Relaxed surfaces of MgIrAc3 (Pnma)

Miller indices refer to the conventional cell with roughly a = 8.3 Å, b = 11.5 Å, c = 8.0 Å. A slab's termination, or an adsorbate's site, needn't be the most stable one. Unless it was free, the lattice is the bulk crystal's, which may come from another functional.

A (113) slab (60 Ac, 20 Ir and 20 Mg atoms), relaxed in r2SCAN+rVV10 with the first 36 atoms held:
100
Lattice="14.2297 0 0 -0.1847 21.5952 0 0 0 29.372" pbc="T T F"
Ac 1.112 5.922 12.391
Mg 0.236 9.409 12.502
Ac 0.544 16.088 12.643
Ac 13.001 2.509 12.858
Mg 7.258 20.348 12.855
Ac 12.433 12.675 13.11
Ir 9.456 7.554 13.447
Ir 2.248 18.351 13.447
Ac -0.145 20.103 13.354
Ac 4.642 16.599 13.54
Ac 6.478 2.432 13.784
Ac 5.91 12.598 14.036
Mg 11.468 16.354 14.039
Ac 3.953 20.614 14.251
Mg 4.446 5.698 14.393
Ac 3.569 9.185 14.503
Ac 11.85 6.219 14.586
Ir 0 4.449 14.686
Ir 7.022 15.246 14.686
Ac 2.38 2.679 14.786
Ac 10.476 21.307 14.869
Mg 9.784 3.2 14.979
Ac 10.092 9.878 15.121
Mg 2.577 14.138 15.333
Ac 8.135 17.895 15.336
Ac 7.751 6.465 15.588
Ac 9.403 13.893 15.832
Ir 4.774 1.344 15.925
Ir 11.796 12.141 15.925
Ac -0.039 10.389 16.018
Ac 1.612 17.817 16.262
Ac 1.228 6.388 16.514
Mg 6.787 10.144 16.517
Ac 13.501 14.405 16.729
Mg 13.809 21.083 16.87
Ac 13.117 2.975 16.981
Mg 2.992 12.045 8.551
Ir 12.071 9.141 8.652
Ac 14.077 7.343 8.752
Ir 4.697 19.925 8.795
Ac 1.262 15.161 8.883
Ac 1.327 3.504 9.184
Ac 13.638 11.286 9.309
Ac 6.69 18.346 9.745
Ac 13.384 0.133 9.774
Ir 2.313 6.026 9.802
Ir 9.259 16.881 9.975
Mg 13.553 18.108 9.979
Ac 6.177 12.002 10.083
Ac 11.493 15.107 10.081
Ac 5.46 0.622 10.163
Mg 12.205 4.532 10.19
Ac 3.316 8.756 10.345
Mg 4.488 15.183 10.401
Ac 2.798 18.93 10.538
Ir 14.022 13.78 10.855
Ac 4.74 4.768 10.983
Ir 7.073 2.962 11.092
Ac 9.489 1.322 11.202
Ac 11.119 8.74 11.216
Mg 2.174 1.095 11.586
Ac 10.4 18.81 11.586
Ac 8.897 5.131 11.86
Ac 2.365 12.561 12.002
Ac 8.101 15.316 11.972
Ir 4.694 10.636 12.091
Mg 9.136 11.876 12.106
Ir 11.69 21.431 12.118
Ac 6.945 8.805 12.608
Ac 7.257 0.043 16.77
Ir 2.361 9.038 17.25
Ir 9.347 19.854 17.276
Ac 5.927 15.221 17.384
Ac 11.623 17.888 17.389
Ac 5.439 3.743 17.512
Mg 4.845 18.66 17.451
Mg 12.02 7.747 17.845
Ac 3.604 11.672 17.794
Ac 3.124 0.244 18.053
Ac 4.748 7.606 18.244
Ac 9.612 4.283 18.373
Ir 7.2 6.002 18.353
Ir 0.012 16.697 18.517
Ac 11.233 11.58 18.677
Mg 2.043 3.835 18.838
Ac 10.82 0.193 19.031
Mg 9.514 15.18 19.003
Ac 8.732 8.244 19.084
Ac 2.554 15.412 19.322
Ac 7.946 18.461 19.331
Mg 0.419 12.447 19.428
Ir 4.845 13.575 19.393
Ac 7.24 12.184 19.494
Ir 11.972 2.852 19.619
Ac 0.788 8.907 19.586
Ac 0.434 19.137 19.867
Ac 13.14 5.329 20.177
Ac 0.014 1.376 20.402
Ac 12.735 15.388 20.52
Mg 11.215 18.668 20.864
